Relaxed structures from a DFT study of an adlayer of Al(CH3) on Ni(111)

They can include metastable forms and reference structures, such as a clean host or a free molecule. Learned potentials proposed many of the starting structures, and made any amorphous part.

A slab (Al9C9H27Ni64, net moment 31.3 μB), relaxed in rev-vdW-DF2 with the first 32 atoms held:
109
Lattice="9.8909 0 0 -4.9455 8.5658 0 0 0 25" pbc="T T F"
Ni 0 0 6
Ni 2.473 0 6
Ni 4.946 0 6
Ni 7.418 0 6
Ni -1.236 2.141 6
Ni 1.236 2.141 6
Ni 3.709 2.141 6
Ni 6.182 2.141 6
Ni -2.473 4.283 6
Ni 0 4.283 6
Ni 2.473 4.283 6
Ni 4.946 4.283 6
Ni -3.709 6.424 6
Ni -1.236 6.424 6
Ni 1.236 6.424 6
Ni 3.709 6.424 6
Ni 0 1.428 8.019
Ni 2.473 1.428 8.019
Ni 4.946 1.428 8.019
Ni 7.418 1.428 8.019
Ni -1.236 3.569 8.019
Ni 1.236 3.569 8.019
Ni 3.709 3.569 8.019
Ni 6.182 3.569 8.019
Ni -2.473 5.71 8.019
Ni 0 5.71 8.019
Ni 2.473 5.71 8.019
Ni 4.946 5.71 8.019
Ni -3.709 7.852 8.019
Ni -1.236 7.852 8.019
Ni 1.236 7.852 8.019
Ni 3.709 7.852 8.019
Ni 2.476 2.818 9.913
Ni 3.735 5.024 9.922
Ni 1.246 0.689 10.047
Ni 3.703 0.678 10.039
Ni -0.024 2.848 10.043
Ni 4.983 2.831 9.991
Ni 1.222 5.002 9.963
Ni 6.213 5.018 10.031
Ni 2.475 7.161 10.043
Ni 6.196 0.713 10.109
Ni 8.648 0.719 10.116
Ni 7.425 2.847 10.116
Ni -1.233 5.011 10.078
Ni -0.014 7.134 10.067
Ni 4.966 7.141 10.063
Ni -2.469 7.133 10.168
Ni 2.552 4.229 11.779
Ni 1.309 2.204 11.936
Ni 3.705 2.191 11.916
Ni 4.899 4.266 11.888
Ni 3.675 6.327 12.001
Ni 1.282 6.361 12.026
Ni 0.019 0.004 12.108
Ni 4.939 0.019 12.112
Ni 0.096 4.273 12.068
Ni 7.411 4.292 12.119
Ni 2.47 0.067 12.324
Ni -1.185 2.166 12.327
Ni 6.122 2.181 12.281
Ni -1.186 6.394 12.313
Ni 6.103 6.376 12.305
Ni 2.475 8.491 12.303
Al 1.788 4.76 13.776
Al 4.033 1.264 13.937
Al 0.684 1.361 13.923
Al 5.85 4.341 13.914
Al 4.175 7.369 13.949
Al -1.109 4.157 13.996
Al 0.659 7.383 13.969
Al 7.349 1.409 14.135
Al -2.529 7.111 14.137
H 3.16 3.781 15.626
C 2.5 4.649 15.591
C 0.911 1.753 15.84
H 3.126 5.528 15.752
C 3.958 1.334 15.915
H 1.454 2.691 15.949
C 5.613 4.179 15.866
C 0.651 7.06 15.925
C 4.217 7.473 15.93
C -1.001 4.174 15.979
C 7.262 1.323 16.122
H 5.108 3.243 16.099
H 0.111 6.136 16.131
C -2.633 7.036 16.123
H 3.439 0.446 16.279
H 3.417 2.195 16.314
H 0.034 4.156 16.323
H 4.993 4.976 16.278
H 1.655 6.927 16.328
H 4.732 8.379 16.25
H 6.723 0.432 16.445
H 1.487 0.99 16.364
H 4.957 1.329 16.353
H -0.041 1.875 16.355
H -1.489 3.292 16.396
H 6.568 4.182 16.393
H 1.793 4.601 16.424
H -1.488 5.052 16.402
H -3.154 6.133 16.444
H 4.748 6.637 16.386
H 3.217 7.516 16.362
H 6.755 2.192 16.546
H -3.196 7.875 16.535
H 0.165 7.865 16.48
H 8.254 1.259 16.573
H -1.645 7.036 16.589

A slab (Al9C9H27Ni64, net moment 31.3 μB), relaxed in rev-vdW-DF2 with the first 32 atoms held:
109
Lattice="9.8909 0 0 -4.9455 8.5658 0 0 0 25" pbc="T T F"
Ni 0 0 6
Ni 2.473 0 6
Ni 4.946 0 6
Ni 7.418 0 6
Ni -1.236 2.141 6
Ni 1.236 2.141 6
Ni 3.709 2.141 6
Ni 6.182 2.141 6
Ni -2.473 4.283 6
Ni 0 4.283 6
Ni 2.473 4.283 6
Ni 4.946 4.283 6
Ni -3.709 6.424 6
Ni -1.236 6.424 6
Ni 1.236 6.424 6
Ni 3.709 6.424 6
Ni 0 1.428 8.019
Ni 2.473 1.428 8.019
Ni 4.946 1.428 8.019
Ni 7.418 1.428 8.019
Ni -1.236 3.569 8.019
Ni 1.236 3.569 8.019
Ni 3.709 3.569 8.019
Ni 6.182 3.569 8.019
Ni -2.473 5.71 8.019
Ni 0 5.71 8.019
Ni 2.473 5.71 8.019
Ni 4.946 5.71 8.019
Ni -3.709 7.852 8.019
Ni -1.236 7.852 8.019
Ni 1.236 7.852 8.019
Ni 3.709 7.852 8.019
Ni 8.637 0.729 9.914
Ni 4.963 7.1 9.921
Ni 1.27 0.716 9.966
Ni 6.167 0.733 10.032
Ni 0.014 2.87 10.034
Ni 7.405 2.858 10.05
Ni 3.719 4.957 10.042
Ni -2.434 7.127 10.05
Ni 2.447 7.11 9.993
Ni 3.725 0.728 10.069
Ni 2.494 2.847 10.078
Ni -1.22 4.995 10.11
Ni 1.234 4.993 10.114
Ni 6.182 4.979 10.059
Ni 0.006 7.126 10.115
Ni 4.953 2.855 10.157
Ni 4.889 8.522 11.777
Ni 3.747 6.473 11.905
Ni 2.545 8.543 11.9
Ni 1.197 2.049 12.049
Ni 8.695 2.04 11.955
Ni -3.741 6.507 11.987
Ni 4.986 0.008 12.113
Ni 2.487 4.287 12.139
Ni 7.424 4.267 12.112
Ni -2.495 8.56 12.064
Ni 3.706 2.114 12.289
Ni 6.276 2.099 12.298
Ni 0.013 4.178 12.261
Ni 4.968 4.37 12.31
Ni -1.24 6.409 12.322
Ni 1.326 6.467 12.285
Al 0.801 0.292 13.778
Al 6.531 0.129 13.92
Al -1.608 3.044 13.93
Al -3.141 5.565 13.947
Al 3.322 5.598 13.927
Al 1.989 2.955 13.978
Al -1.292 8.26 13.997
Al 5.028 2.87 14.125
Al 0.16 5.592 14.118
C 0.125 0.153 15.603
H 4.463 7.816 15.665
H -0.529 1.011 15.765
C 6.653 0.136 15.893
C 1.986 2.558 15.922
C -1.587 2.988 15.909
C -3.236 5.826 15.903
C 3.357 5.844 15.887
C -1.32 8.235 15.983
H 2.519 1.62 16.074
C 5.008 2.985 16.11
C 0.317 5.388 16.092
H -3.765 6.748 16.141
H 7.686 0.116 16.247
H 2.843 6.761 16.172
H 6.172 1.026 16.298
H 7.814 2.095 16.297
H 0.984 2.415 16.327
H -0.571 3.014 16.302
H -2.1 3.857 16.322
H 0.857 4.469 16.324
H -2.241 5.913 16.338
H 4.373 5.893 16.279
H 1.182 7.847 16.319
H 0.858 0.148 16.414
H 4.162 0.515 16.412
H 4.506 3.9 16.428
H 2.839 5.029 16.394
H 6.142 5.001 16.398
H -0.83 7.335 16.356
H -2.337 8.231 16.378
H 6.018 2.996 16.524
H 2.494 3.312 16.527
H 4.466 2.16 16.576
H -0.653 5.308 16.588
H 0.871 6.2 16.565

A slab (Al10C10H30Ni64, net moment 31.5 μB), relaxed in rev-vdW-DF2 with the first 32 atoms held:
114
Lattice="9.8909 0 0 -4.9455 8.5658 0 0 0 25" pbc="T T F"
Ni 0 0 6
Ni 2.473 0 6
Ni 4.946 0 6
Ni 7.418 0 6
Ni -1.236 2.141 6
Ni 1.236 2.141 6
Ni 3.709 2.141 6
Ni 6.182 2.141 6
Ni -2.473 4.283 6
Ni 0 4.283 6
Ni 2.473 4.283 6
Ni 4.946 4.283 6
Ni -3.709 6.424 6
Ni -1.236 6.424 6
Ni 1.236 6.424 6
Ni 3.709 6.424 6
Ni 0 1.428 8.019
Ni 2.473 1.428 8.019
Ni 4.946 1.428 8.019
Ni 7.418 1.428 8.019
Ni -1.236 3.569 8.019
Ni 1.236 3.569 8.019
Ni 3.709 3.569 8.019
Ni 6.182 3.569 8.019
Ni -2.473 5.71 8.019
Ni 0 5.71 8.019
Ni 2.473 5.71 8.019
Ni 4.946 5.71 8.019
Ni -3.709 7.852 8.019
Ni -1.236 7.852 8.019
Ni 1.236 7.852 8.019
Ni 3.709 7.852 8.019
Ni 1.234 0.709 9.989
Ni 6.177 0.708 10.046
Ni 8.67 0.711 9.987
Ni 2.522 2.836 9.986
Ni 7.408 2.822 9.998
Ni 0.016 2.875 10.017
Ni -1.205 5.011 10.041
Ni 6.158 4.994 10.017
Ni -2.456 7.122 10.025
Ni 4.925 7.147 10.022
Ni 3.728 0.712 10.06
Ni 4.957 2.861 10.124
Ni 1.237 5.003 10.072
Ni 3.724 5.001 10.051
Ni 0.009 7.129 10.109
Ni 2.456 7.114 10.052
Ni 1.324 2.143 11.945
Ni -2.454 4.26 11.898
Ni 7.491 0.004 11.954
Ni -1.178 2.107 11.994
Ni 2.482 4.197 11.952
Ni 6.152 6.467 12
Ni -2.527 8.554 11.981
Ni 0.021 0.058 12.106
Ni 3.691 6.449 12.129
Ni 6.211 2.09 12.188
Ni 0.018 4.213 12.207
Ni -1.287 6.43 12.23
Ni 0.036 8.533 12.157
Ni 3.71 2.091 12.252
Ni 4.936 4.333 12.284
Ni 1.257 6.372 12.355
Al -2.952 5.391 13.845
Al 0.272 1.706 13.906
Al 7.712 2.953 13.859
Al 2.85 5.2 13.942
Al 3.493 0.182 13.952
Al 4.959 7.253 13.96
Al 1.56 8.231 13.963
Al 4.95 2.849 14.119
Al -0.153 5.588 14.141
C 3.301 0.132 15.918
C 0.236 1.91 15.892
C 2.735 4.853 15.887
C 5.235 7.028 15.933
C 1.98 8.397 15.894
H 7.636 0.651 16.082
C 5.141 2.851 16.122
H 2.362 3.834 16.057
C -0.401 5.543 16.125
H -0.595 2.551 16.222
H 5.499 5.995 16.208
H 2.508 0.812 16.257
H 1.159 2.383 16.257
H 2.439 7.473 16.266
H -3.837 7.668 16.276
H -1.88 7.689 16.273
H 4.222 0.439 16.423
H 0.124 0.95 16.412
H 5.882 2.087 16.394
H 5.532 3.841 16.401
H 3.702 4.945 16.387
H 2.045 5.538 16.391
H -1.467 5.572 16.395
H 6.037 0.008 16.513
H 0.014 4.616 16.546
H 4.339 7.292 16.512
H 4.185 2.66 16.627
H 0.091 6.392 16.623
H -1.953 3.63 18.071
H 7.9 1.867 18.341
C 7.537 2.835 18.721
H 5.231 5.502 18.699
H 5.016 0.361 18.865
Al 5.573 2.916 18.893
H 3.658 4.69 18.902
H 3.513 1.311 18.965
C 4.718 4.666 19.201
C 4.564 1.271 19.294
H 8.008 2.981 19.709
H 4.742 4.893 20.282
H 4.541 1.119 20.388

A slab (Al10C10H30Ni64, net moment 30.5 μB), relaxed in rev-vdW-DF2 with the first 32 atoms held:
114
Lattice="9.8909 0 0 -4.9455 8.5658 0 0 0 25" pbc="T T F"
Ni 0 0 6
Ni 2.473 0 6
Ni 4.946 0 6
Ni 7.418 0 6
Ni -1.236 2.141 6
Ni 1.236 2.141 6
Ni 3.709 2.141 6
Ni 6.182 2.141 6
Ni -2.473 4.283 6
Ni 0 4.283 6
Ni 2.473 4.283 6
Ni 4.946 4.283 6
Ni -3.709 6.424 6
Ni -1.236 6.424 6
Ni 1.236 6.424 6
Ni 3.709 6.424 6
Ni 0 1.428 8.019
Ni 2.473 1.428 8.019
Ni 4.946 1.428 8.019
Ni 7.418 1.428 8.019
Ni -1.236 3.569 8.019
Ni 1.236 3.569 8.019
Ni 3.709 3.569 8.019
Ni 6.182 3.569 8.019
Ni -2.473 5.71 8.019
Ni 0 5.71 8.019
Ni 2.473 5.71 8.019
Ni 4.946 5.71 8.019
Ni -3.709 7.852 8.019
Ni -1.236 7.852 8.019
Ni 1.236 7.852 8.019
Ni 3.709 7.852 8.019
Ni 1.224 0.726 9.949
Ni 3.729 0.722 9.942
Ni 8.648 0.746 9.99
Ni 6.198 0.752 9.977
Ni -2.458 7.112 9.972
Ni 0.036 7.096 10.017
Ni 4.925 7.095 10.013
Ni -0.013 2.854 10.069
Ni 2.47 2.874 10.058
Ni 4.961 2.861 10.064
Ni -1.233 4.984 10.074
Ni 1.25 4.987 10.142
Ni 3.701 4.992 10.129
Ni 6.199 4.988 10.061
Ni 2.474 7.093 10.082
Ni 7.423 2.873 10.154
Ni 2.482 0.005 11.854
Ni 7.41 0.003 11.916
Ni 4.926 8.537 11.895
Ni 0.03 8.565 11.88
Ni 3.687 2.051 12.001
Ni -3.679 6.519 12.011
Ni 1.251 2.076 12.053
Ni 0.006 4.247 12.131
Ni 4.983 4.306 12.097
Ni -1.22 6.504 12.054
Ni -1.208 2.1 12.271
Ni 6.159 2.175 12.284
Ni -2.454 4.418 12.323
Ni 2.513 4.243 12.369
Ni 1.227 6.436 12.45
Ni 3.749 6.426 12.449
Al 1.229 0.423 13.772
Al 6.123 0.402 13.842
Al -1.252 8.193 13.778
Al 4.198 3.091 13.922
Al 3.682 8.389 13.852
Al 1.037 3.228 14.01
Al -0.735 5.404 14.006
Al 5.686 5.516 13.993
Al 7.458 2.976 14.123
Al 2.545 5.602 14.386
H -3.591 7.493 15.338
C -2.671 8.069 15.323
C 4.736 0.449 15.428
C -0.205 0.551 15.45
C 2.262 8.222 15.421
H 3.83 1.027 15.52
H -1.943 7.266 15.516
H 1.441 7.509 15.512
H 0.693 1.133 15.624
H 8.911 1.304 15.624
H 3.122 7.575 15.602
H 5.488 1.196 15.706
C 4.13 3.115 15.911
C 1.119 3.018 16.015
C -0.709 5.588 16.013
C 5.655 5.732 16.014
C 7.423 2.954 16.14
H 2.295 0.135 16.22
H 3.784 4.092 16.205
H -0.195 8.269 16.23
H 7.195 0.312 16.297
H 5.116 2.959 16.35
H 5.045 6.593 16.304
H 4.725 8.4 16.282
H 1.747 2.19 16.363
H 3.453 2.408 16.386
H 0.131 2.869 16.45
H -3.247 5.912 16.436
H -0.327 6.549 16.375
H 6.883 3.836 16.489
H 1.543 3.906 16.463
H -0.072 4.829 16.464
H -1.696 5.443 16.457
C 2.532 5.748 16.529
H 6.931 2.086 16.598
H -1.476 3.021 16.596
H 5.234 4.89 16.553
H 1.568 6.157 16.849
H 3.289 6.448 16.903
H 2.687 4.854 17.14

A slab (Al10C10H30Ni64, net moment 30.5 μB), relaxed in rev-vdW-DF2 with the first 32 atoms held:
114
Lattice="9.8909 0 0 -4.9455 8.5658 0 0 0 25" pbc="T T F"
Ni 0 0 6
Ni 2.473 0 6
Ni 4.946 0 6
Ni 7.418 0 6
Ni -1.236 2.141 6
Ni 1.236 2.141 6
Ni 3.709 2.141 6
Ni 6.182 2.141 6
Ni -2.473 4.283 6
Ni 0 4.283 6
Ni 2.473 4.283 6
Ni 4.946 4.283 6
Ni -3.709 6.424 6
Ni -1.236 6.424 6
Ni 1.236 6.424 6
Ni 3.709 6.424 6
Ni 0 1.428 8.019
Ni 2.473 1.428 8.019
Ni 4.946 1.428 8.019
Ni 7.418 1.428 8.019
Ni -1.236 3.569 8.019
Ni 1.236 3.569 8.019
Ni 3.709 3.569 8.019
Ni 6.182 3.569 8.019
Ni -2.473 5.71 8.019
Ni 0 5.71 8.019
Ni 2.473 5.71 8.019
Ni 4.946 5.71 8.019
Ni -3.709 7.852 8.019
Ni -1.236 7.852 8.019
Ni 1.236 7.852 8.019
Ni 3.709 7.852 8.019
Ni -1.242 4.973 9.95
Ni -2.485 7.133 9.941
Ni 1.205 0.697 9.985
Ni 3.725 0.745 10.027
Ni -0.032 2.817 9.983
Ni 1.271 4.987 10.007
Ni 0.019 7.165 9.957
Ni 6.213 0.715 10.073
Ni 7.432 2.83 10.086
Ni 2.499 2.866 10.066
Ni 4.95 2.861 10.119
Ni 3.724 4.983 10.105
Ni 6.176 4.974 10.062
Ni 2.486 7.157 10.066
Ni 4.943 7.152 10.066
Ni 8.662 0.709 10.225
Ni 1.189 2.114 11.915
Ni 0.004 4.232 11.892
Ni -1.233 6.427 11.851
Ni -2.489 8.534 11.904
Ni -3.622 6.427 12
Ni 1.137 6.394 11.967
Ni -0.014 8.532 12.046
Ni 6.189 2.134 12.128
Ni -2.404 4.308 12.068
Ni 3.731 6.414 12.086
Ni 3.681 2.105 12.278
Ni 2.462 4.303 12.291
Ni 5.038 4.323 12.343
Ni 2.477 8.496 12.368
Ni 8.65 2.142 12.519
Ni -4.886 8.516 12.464
Al 1.855 1.043 13.838
Al -0.94 5.174 13.774
Al -1.372 7.745 13.786
Al 0.896 3.427 13.868
Al 2.252 6.343 13.901
Al 5.859 0.752 14.001
Al 6.692 3.425 14.031
Al 5.111 6.377 13.97
Al 3.771 3.593 14.163
Al 8.63 0.477 14.392
C -1.826 6.37 15.237
H -2.782 6.886 15.154
H -2.196 5.339 15.324
C 0.859 2.022 15.386
H -0.186 2.339 15.413
C 2.946 0.417 15.498
H 0.742 0.937 15.485
C 0.085 4.519 15.537
H 3.147 1.465 15.726
H -1.051 8.511 15.748
H 0.068 5.554 15.833
H 1.069 4.218 15.906
C 2.079 6.498 15.862
C 5.771 0.764 16.012
C 5.249 6.385 15.985
C 6.906 3.471 16.054
H -0.657 3.981 16.134
H 2.238 0.028 16.241
C 3.614 3.611 16.19
H -1.394 6.604 16.218
H 1.079 6.795 16.176
H 2.727 7.306 16.171
H 5.068 1.522 16.345
H 1.335 2.319 16.326
H 7.606 2.676 16.316
H 5.767 5.481 16.31
H 2.364 5.609 16.424
H -4.07 7.229 16.384
C 8.793 0.507 16.523
H 6.725 1.008 16.461
H 5.96 3.222 16.536
H 4.282 6.415 16.484
H 0.516 8.381 16.462
H 2.584 3.699 16.554
H 7.267 4.367 16.572
H 4.15 4.474 16.586
H 4.025 2.74 16.712
H 9.768 0.128 16.85
H 8.763 1.54 16.895
H 3.115 8.528 17.125

A slab (Al10C10H30Ni64, net moment 31.8 μB), relaxed in rev-vdW-DF2 with the first 32 atoms held:
114
Lattice="9.8909 0 0 -4.9455 8.5658 0 0 0 25" pbc="T T F"
Ni 0 0 6
Ni 2.473 0 6
Ni 4.946 0 6
Ni 7.418 0 6
Ni -1.236 2.141 6
Ni 1.236 2.141 6
Ni 3.709 2.141 6
Ni 6.182 2.141 6
Ni -2.473 4.283 6
Ni 0 4.283 6
Ni 2.473 4.283 6
Ni 4.946 4.283 6
Ni -3.709 6.424 6
Ni -1.236 6.424 6
Ni 1.236 6.424 6
Ni 3.709 6.424 6
Ni 0 1.428 8.019
Ni 2.473 1.428 8.019
Ni 4.946 1.428 8.019
Ni 7.418 1.428 8.019
Ni -1.236 3.569 8.019
Ni 1.236 3.569 8.019
Ni 3.709 3.569 8.019
Ni 6.182 3.569 8.019
Ni -2.473 5.71 8.019
Ni 0 5.71 8.019
Ni 2.473 5.71 8.019
Ni 4.946 5.71 8.019
Ni -3.709 7.852 8.019
Ni -1.236 7.852 8.019
Ni 1.236 7.852 8.019
Ni 3.709 7.852 8.019
Ni 1.248 0.694 9.953
Ni 3.719 0.701 10.039
Ni 8.64 0.723 9.999
Ni -0.012 2.858 9.976
Ni 2.499 2.874 9.99
Ni -1.255 4.998 10.04
Ni 1.26 5.012 10.034
Ni 3.744 4.958 10.024
Ni -2.476 7.131 10.044
Ni 4.972 7.109 9.991
Ni 2.459 7.156 10.018
Ni 6.168 0.731 10.081
Ni 4.979 2.855 10.117
Ni 7.424 2.855 10.132
Ni 6.193 4.97 10.134
Ni 0.004 7.148 10.06
Ni 1.264 2.132 11.875
Ni 3.699 6.398 11.9
Ni 4.938 8.546 11.922
Ni 3.658 2.119 12.004
Ni 0.036 4.262 11.969
Ni 2.414 0.042 12.072
Ni 7.446 0.004 12.053
Ni -1.101 2.073 12.097
Ni 2.527 4.313 12.125
Ni 1.23 6.437 12.098
Ni -1.236 6.475 12.068
Ni 4.925 0.015 12.229
Ni -3.65 6.408 12.154
Ni 6.253 2.086 12.342
Ni -2.383 4.245 12.301
Ni 4.943 4.302 12.367
Al 1.226 3.442 13.763
Al 4.852 7.22 13.796
Al 1.008 0.922 13.863
Al -0.732 5.23 13.913
Al 4.658 2.585 13.986
Al -1.51 7.897 13.984
Al 7.819 2.609 14.092
H 3.098 8.118 14.146
Al 6.137 0.247 14.202
Al 6.339 5.041 14.202
Al 3.366 5.088 14.276
H 2.05 6.721 14.386
C 3.026 7.143 14.703
C 1.44 2.332 15.476
C -4.608 8.329 15.572
H 2.237 1.617 15.695
H 1.962 3.269 15.736
C -0.03 5.276 15.78
H 0.639 6.137 15.797
H 3.075 7.304 15.769
H 9.338 0.282 15.929
C 4.52 2.391 15.944
H 5.171 7.285 15.9
C -1.676 7.801 15.982
C 8.134 2.568 16.075
C 6.263 0.032 16.244
H 1.187 0.079 16.167
H 0.625 2.228 16.194
H 0.528 4.431 16.183
C 6.367 5.072 16.234
H -2.383 7.013 16.244
H 4.031 1.474 16.26
H 8.643 1.675 16.443
H 5.527 2.376 16.355
H 4 3.229 16.389
H -1.158 3.427 16.381
C 3.048 5.075 16.368
H -0.72 7.545 16.433
H 2.936 0.144 16.495
H -0.834 5.486 16.492
H 1.268 7.541 16.528
H 7.245 0.384 16.578
H 7.196 2.628 16.632
H 5.781 4.235 16.616
H -2.516 4.963 16.64
H 2.314 5.839 16.634
H 5.942 5.972 16.695
H 4.008 5.405 16.79
H 5.523 0.542 16.856
H 2.751 4.198 16.957

A slab (Al11C11H33Ni64, net moment 31.4 μB), relaxed in rev-vdW-DF2 with the first 32 atoms held:
119
Lattice="9.8909 0 0 -4.9455 8.5658 0 0 0 25" pbc="T T F"
Ni 0 0 6
Ni 2.473 0 6
Ni 4.946 0 6
Ni 7.418 0 6
Ni -1.236 2.141 6
Ni 1.236 2.141 6
Ni 3.709 2.141 6
Ni 6.182 2.141 6
Ni -2.473 4.283 6
Ni 0 4.283 6
Ni 2.473 4.283 6
Ni 4.946 4.283 6
Ni -3.709 6.424 6
Ni -1.236 6.424 6
Ni 1.236 6.424 6
Ni 3.709 6.424 6
Ni 0 1.428 8.019
Ni 2.473 1.428 8.019
Ni 4.946 1.428 8.019
Ni 7.418 1.428 8.019
Ni -1.236 3.569 8.019
Ni 1.236 3.569 8.019
Ni 3.709 3.569 8.019
Ni 6.182 3.569 8.019
Ni -2.473 5.71 8.019
Ni 0 5.71 8.019
Ni 2.473 5.71 8.019
Ni 4.946 5.71 8.019
Ni -3.709 7.852 8.019
Ni -1.236 7.852 8.019
Ni 1.236 7.852 8.019
Ni 3.709 7.852 8.019
Ni -0.006 7.109 9.916
Ni 3.68 0.704 9.951
Ni 6.213 0.777 9.952
Ni 2.458 2.83 10.009
Ni -1.224 4.973 10.04
Ni 1.245 4.97 10.033
Ni -2.514 7.131 10.034
Ni 2.486 7.114 9.997
Ni 1.21 0.686 10.09
Ni 8.681 0.704 10.05
Ni 0.006 2.842 10.098
Ni 4.982 2.889 10.084
Ni 7.42 2.865 10.083
Ni 3.739 5.001 10.073
Ni 6.206 5.009 10.109
Ni 4.944 7.126 10.199
Ni 0.068 8.559 11.758
Ni 3.741 2.091 11.919
Ni -1.209 6.496 11.902
Ni 2.381 8.547 11.904
Ni 2.524 4.181 12.024
Ni 1.153 6.481 11.954
Ni 8.566 2.097 12.084
Ni -2.402 4.285 12.134
Ni -2.44 8.521 12.084
Ni 1.283 2.033 12.163
Ni 0.08 4.301 12.219
Ni 5.012 4.522 12.238
Ni 3.514 6.42 12.21
Ni 4.814 8.478 12.47
Ni 6.011 2.091 13.166
Ni -3.16 6.483 13.398
Al 4.185 0.577 13.686
Al 1.825 5.41 13.836
Al 7.86 0.757 13.927
Al -0.029 2.732 13.924
Al 3.792 3.297 13.865
Al -1.127 5.432 13.915
Al 1.433 0.205 14.168
Al 6.348 4.177 14.191
Al 4.613 6.512 14.252
H -1.225 7.704 15.083
H 0.502 7.49 15.165
C -0.292 8.199 15.424
Al 5.854 1.409 15.58
H -0.153 4.811 15.6
C 3.288 2.925 15.747
H 2.199 2.977 15.718
H 3.686 8.476 15.727
C 1.861 5.416 15.822
C -0.345 2.577 15.888
Al -2.859 6.151 15.93
C 7.639 0.314 15.982
H 3.522 1.911 16.081
H -1.349 2.941 16.093
H 2.896 5.258 16.063
C -0.948 5.395 16.07
C 1.62 0.486 16.151
H -0.301 1.548 16.212
H 5.337 3.704 16.349
C 6.34 4.13 16.308
H 1.34 4.606 16.328
H 1.546 6.344 16.306
C 4.495 6.434 16.318
H 2.138 8.009 16.339
H 1.624 1.518 16.478
H 0.346 3.126 16.539
H 7.066 3.338 16.509
H 3.607 3.598 16.548
H -0.43 8.25 16.507
H 2.531 0.053 16.565
H -0.425 6.199 16.58
H 0.781 0.022 16.68
H 4.491 5.412 16.707
H 7.848 0.962 16.838
H -1.289 4.695 16.837
H 3.609 6.894 16.75
H 5.299 6.945 16.859
H 6.365 4.706 17.252
C 5.578 1.546 17.589
H 4.613 1.962 17.912
C -2.592 6.723 17.89
H 5.639 0.521 18
H -1.694 7.35 18.023
H 6.363 2.122 18.102
H -3.416 7.26 18.384
H -2.4 5.811 18.486

A slab (Al11C11H33Ni64, net moment 31.4 μB), relaxed in rev-vdW-DF2 with the first 32 atoms held:
119
Lattice="9.8909 0 0 -4.9455 8.5658 0 0 0 25" pbc="T T F"
Ni 0 0 6
Ni 2.473 0 6
Ni 4.946 0 6
Ni 7.418 0 6
Ni -1.236 2.141 6
Ni 1.236 2.141 6
Ni 3.709 2.141 6
Ni 6.182 2.141 6
Ni -2.473 4.283 6
Ni 0 4.283 6
Ni 2.473 4.283 6
Ni 4.946 4.283 6
Ni -3.709 6.424 6
Ni -1.236 6.424 6
Ni 1.236 6.424 6
Ni 3.709 6.424 6
Ni 0 1.428 8.019
Ni 2.473 1.428 8.019
Ni 4.946 1.428 8.019
Ni 7.418 1.428 8.019
Ni -1.236 3.569 8.019
Ni 1.236 3.569 8.019
Ni 3.709 3.569 8.019
Ni 6.182 3.569 8.019
Ni -2.473 5.71 8.019
Ni 0 5.71 8.019
Ni 2.473 5.71 8.019
Ni 4.946 5.71 8.019
Ni -3.709 7.852 8.019
Ni -1.236 7.852 8.019
Ni 1.236 7.852 8.019
Ni 3.709 7.852 8.019
Ni -0.004 7.111 9.915
Ni 3.681 0.705 9.951
Ni 6.214 0.778 9.952
Ni 2.459 2.831 10.009
Ni -1.223 4.974 10.04
Ni 1.246 4.97 10.033
Ni -2.514 7.132 10.033
Ni 2.486 7.115 9.998
Ni 1.211 0.687 10.091
Ni 8.682 0.704 10.051
Ni 0.007 2.843 10.097
Ni 4.983 2.89 10.084
Ni 7.421 2.866 10.084
Ni 3.74 5.002 10.074
Ni 6.207 5.009 10.108
Ni 4.945 7.127 10.199
Ni 0.069 8.561 11.758
Ni 3.744 2.094 11.919
Ni -1.207 6.498 11.899
Ni 2.383 8.55 11.904
Ni 2.526 4.183 12.026
Ni 1.154 6.483 11.956
Ni 8.569 2.1 12.083
Ni -2.399 4.288 12.134
Ni -2.436 8.524 12.084
Ni 1.286 2.034 12.164
Ni 0.082 4.303 12.218
Ni 5.015 4.527 12.24
Ni 3.517 6.424 12.21
Ni 4.817 8.481 12.472
Ni 6.015 2.097 13.165
Ni -3.154 6.489 13.397
Al 4.192 0.582 13.686
Al 1.834 5.417 13.838
Al 7.862 0.762 13.926
Al -0.026 2.736 13.923
Al 3.796 3.301 13.865
Al -1.12 5.439 13.913
Al 1.439 0.211 14.169
Al 6.353 4.181 14.191
Al 4.619 6.517 14.25
H -1.224 7.717 15.091
H 0.502 7.491 15.152
C -0.284 8.204 15.424
Al 5.856 1.418 15.582
H -0.145 4.812 15.6
C 3.294 2.93 15.748
H 2.206 2.984 15.72
H 3.68 8.478 15.721
C 1.868 5.42 15.825
C -0.347 2.581 15.886
Al -2.85 6.16 15.926
C 7.635 0.317 15.982
H 3.526 1.916 16.082
H -1.352 2.946 16.086
H 2.902 5.263 16.07
C -0.939 5.4 16.065
C 1.623 0.496 16.153
H -0.305 1.552 16.21
C 6.346 4.141 16.309
H 1.345 4.609 16.328
H 1.551 6.348 16.308
C 4.503 6.44 16.316
H 2.134 8.011 16.337
H 5.344 3.715 16.351
H 1.619 1.528 16.476
H 0.341 3.129 16.54
H 7.071 3.35 16.517
H 3.615 3.602 16.55
H -0.408 8.252 16.509
H 2.534 0.069 16.572
H -0.417 6.204 16.574
H 0.783 0.029 16.681
H 4.494 5.42 16.705
H 3.619 6.906 16.747
H 7.849 0.962 16.84
H -1.286 4.705 16.834
H 5.31 6.948 16.857
H 6.367 4.723 17.25
C 5.582 1.56 17.591
H 4.62 1.983 17.915
C -2.579 6.733 17.885
H 5.635 0.534 18.003
H -1.68 7.359 18.018
H 6.372 2.13 18.104
H -3.401 7.27 18.381
H -2.387 5.82 18.481
